Relaxed structures from a DFT study of CH2NH adsorbed on Si-terminated ZrSi2(021) (axes c < a < b)

They can include metastable forms and reference structures, such as a clean host or a free molecule. Learned potentials proposed many of the starting structures, and made any amorphous part.

A slab (CH3NSi36Zr18), relaxed in rev-vdW-DF2 with the first 30 atoms held:
59
Lattice="9.9472 0 0 -3.7619 9.2084 0 0 0 25" pbc="T T F"
Si 2.498 0.55 6
Si 4.559 3.619 6
Si 6.621 6.689 6
Si 7.399 1.712 6.352
Si -0.487 4.781 6.352
Si 1.575 7.851 6.352
Zr 9.669 0.187 7.045
Zr 1.783 3.256 7.045
Zr 3.845 6.326 7.045
Zr 4.782 1.242 7.301
Zr 6.844 4.311 7.301
Zr -1.041 7.381 7.301
Si -0.833 2.787 7.994
Si 1.229 5.856 7.994
Si 3.291 8.926 7.994
Si 2.007 0.879 8.345
Si 4.068 3.949 8.345
Si 6.13 7.018 8.345
Si 5.917 2.707 9.291
Si -1.969 5.777 9.291
Si 0.093 8.846 9.291
Si 8.756 0.8 9.642
Si 0.871 3.869 9.642
Si 2.932 6.939 9.642
Zr 3.141 2.345 10.335
Zr 5.202 5.414 10.335
Zr -2.683 8.484 10.335
Zr 6.14 0.33 10.591
Zr 8.202 3.4 10.591
Zr 0.316 6.469 10.591
Si 0.505 1.876 11.273
Si 2.576 4.944 11.297
Si 4.617 8.014 11.29
Si -0.406 9.188 11.649
Si 5.394 3.055 11.657
Si -2.489 6.122 11.655
Si 7.203 1.842 12.593
Si -0.657 4.902 12.576
Si 1.391 7.967 12.605
Si 2.256 2.956 12.947
Si 4.308 6.101 12.944
Si -3.624 9.047 13.043
Zr 6.58 4.492 13.644
Zr -1.28 7.523 13.634
Zr 4.571 1.403 13.668
Zr -0.425 2.509 13.78
Zr 1.663 5.558 13.871
Zr 3.698 8.658 13.885
Si 1.862 1.007 14.389
Si 3.847 3.968 14.601
Si 5.885 7.121 14.563
Si 7.05 2.018 14.934
Si -0.864 5.022 14.905
Si 1.16 8.091 14.948
N 3.768 2.414 15.659
C 2.472 1.808 16.071
H 4.441 2.451 16.432
H 1.783 2.549 16.514
H 2.659 1.008 16.805

A slab (CH3NSi36Zr18), relaxed in rev-vdW-DF2 with the first 30 atoms held:
59
Lattice="9.9472 0 0 -3.7619 9.2084 0 0 0 25" pbc="T T F"
Si 2.498 0.55 6
Si 4.559 3.619 6
Si 6.621 6.689 6
Si 7.399 1.712 6.352
Si -0.487 4.781 6.352
Si 1.575 7.851 6.352
Zr 9.669 0.187 7.045
Zr 1.783 3.256 7.045
Zr 3.845 6.326 7.045
Zr 4.782 1.242 7.301
Zr 6.844 4.311 7.301
Zr -1.041 7.381 7.301
Si -0.833 2.787 7.994
Si 1.229 5.856 7.994
Si 3.291 8.926 7.994
Si 2.007 0.879 8.345
Si 4.068 3.949 8.345
Si 6.13 7.018 8.345
Si 5.917 2.707 9.291
Si -1.969 5.777 9.291
Si 0.093 8.846 9.291
Si 8.756 0.8 9.642
Si 0.871 3.869 9.642
Si 2.932 6.939 9.642
Zr 3.141 2.345 10.335
Zr 5.202 5.414 10.335
Zr -2.683 8.484 10.335
Zr 6.14 0.33 10.591
Zr 8.202 3.4 10.591
Zr 0.316 6.469 10.591
Si 0.499 1.874 11.28
Si 2.573 4.954 11.261
Si 4.641 8.034 11.268
Si 5.426 3.035 11.644
Si -2.464 6.122 11.65
Si -0.423 9.173 11.655
Si 7.234 1.814 12.59
Si -0.625 4.893 12.617
Si 1.412 7.949 12.589
Si 4.365 6.057 12.944
Si 2.229 2.91 12.993
Si -3.552 9.057 13.021
Zr 4.554 1.35 13.622
Zr 6.646 4.475 13.613
Zr -1.252 7.509 13.648
Zr 3.74 8.632 13.845
Zr -0.406 2.479 13.861
Zr 1.721 5.558 13.917
Si 4.034 3.995 14.331
Si 1.832 0.997 14.54
Si 5.946 7.135 14.556
Si 7.009 1.953 14.931
Si 1.212 8.109 14.928
Si -0.875 5.037 14.955
N 3.154 4.847 15.661
H 3.619 5.692 16.021
H 1.601 3.524 16.197
C 1.881 4.58 16.165
H 1.561 5.199 17.006

A slab (CH3NSi36Zr18), relaxed in rev-vdW-DF2 with the first 30 atoms held:
59
Lattice="9.9472 0 0 -3.7619 9.2084 0 0 0 25" pbc="T T F"
Si 2.498 0.55 6
Si 4.559 3.619 6
Si 6.621 6.689 6
Si 7.399 1.712 6.352
Si -0.487 4.781 6.352
Si 1.575 7.851 6.352
Zr 9.669 0.187 7.045
Zr 1.783 3.256 7.045
Zr 3.845 6.326 7.045
Zr 4.782 1.242 7.301
Zr 6.844 4.311 7.301
Zr -1.041 7.381 7.301
Si -0.833 2.787 7.994
Si 1.229 5.856 7.994
Si 3.291 8.926 7.994
Si 2.007 0.879 8.345
Si 4.068 3.949 8.345
Si 6.13 7.018 8.345
Si 5.917 2.707 9.291
Si -1.969 5.777 9.291
Si 0.093 8.846 9.291
Si 8.756 0.8 9.642
Si 0.871 3.869 9.642
Si 2.932 6.939 9.642
Zr 3.141 2.345 10.335
Zr 5.202 5.414 10.335
Zr -2.683 8.484 10.335
Zr 6.14 0.33 10.591
Zr 8.202 3.4 10.591
Zr 0.316 6.469 10.591
Si 0.518 1.914 11.254
Si 2.586 4.972 11.296
Si 4.617 8.011 11.258
Si -2.461 6.089 11.641
Si -0.377 9.181 11.639
Si 5.41 3.065 11.677
Si 7.239 1.837 12.598
Si -0.635 4.852 12.586
Si 1.442 7.948 12.574
Si -3.591 9.084 12.815
Si 2.276 2.946 13.076
Si 4.307 6.009 13.061
Zr -1.194 7.476 13.556
Zr 4.583 1.396 13.659
Zr 6.635 4.478 13.689
Zr 3.731 8.651 13.792
Zr -0.393 2.402 13.901
Zr 1.677 5.553 13.874
Si 1.897 0.822 14.335
Si 6.162 7.406 14.535
Si 3.905 4.088 14.589
Si 6.989 1.96 14.937
Si -0.843 4.981 14.924
Si 1.224 8.092 14.918
N 0.565 0.923 15.607
C 6.112 8.821 15.996
H 5.082 9.034 16.343
H 0.799 1.449 16.456
H -3.291 8.382 16.85

A slab (CH3NSi36Zr18), relaxed in rev-vdW-DF2 with the first 30 atoms held:
59
Lattice="9.9472 0 0 -3.7619 9.2084 0 0 0 25" pbc="T T F"
Si 2.498 0.55 6
Si 4.559 3.619 6
Si 6.621 6.689 6
Si 7.399 1.712 6.352
Si -0.487 4.781 6.352
Si 1.575 7.851 6.352
Zr 9.669 0.187 7.045
Zr 1.783 3.256 7.045
Zr 3.845 6.326 7.045
Zr 4.782 1.242 7.301
Zr 6.844 4.311 7.301
Zr -1.041 7.381 7.301
Si -0.833 2.787 7.994
Si 1.229 5.856 7.994
Si 3.291 8.926 7.994
Si 2.007 0.879 8.345
Si 4.068 3.949 8.345
Si 6.13 7.018 8.345
Si 5.917 2.707 9.291
Si -1.969 5.777 9.291
Si 0.093 8.846 9.291
Si 8.756 0.8 9.642
Si 0.871 3.869 9.642
Si 2.932 6.939 9.642
Zr 3.141 2.345 10.335
Zr 5.202 5.414 10.335
Zr -2.683 8.484 10.335
Zr 6.14 0.33 10.591
Zr 8.202 3.4 10.591
Zr 0.316 6.469 10.591
Si 0.515 1.904 11.257
Si 2.56 4.934 11.295
Si 4.609 8.005 11.255
Si -2.457 6.085 11.639
Si -0.381 9.184 11.641
Si 5.394 3.041 11.677
Si 7.223 1.812 12.599
Si -0.627 4.867 12.574
Si 1.454 7.961 12.586
Si -3.581 9.097 12.815
Si 2.251 2.947 13.061
Si 4.319 5.986 13.077
Zr -1.186 7.486 13.556
Zr 4.55 1.373 13.69
Zr 6.627 4.438 13.659
Zr -0.412 2.482 13.792
Zr 1.679 5.555 13.873
Zr 3.814 8.663 13.903
Si 6.143 7.141 14.335
Si 1.661 0.704 14.534
Si 3.877 4.046 14.588
Si 7.015 1.997 14.937
Si -0.841 5.014 14.918
Si 1.257 8.104 14.924
N 5.546 8.338 15.607
C 0.334 0.214 15.996
H -0.25 1.089 16.343
H 5.149 7.921 16.457
H -2.814 9.083 16.849
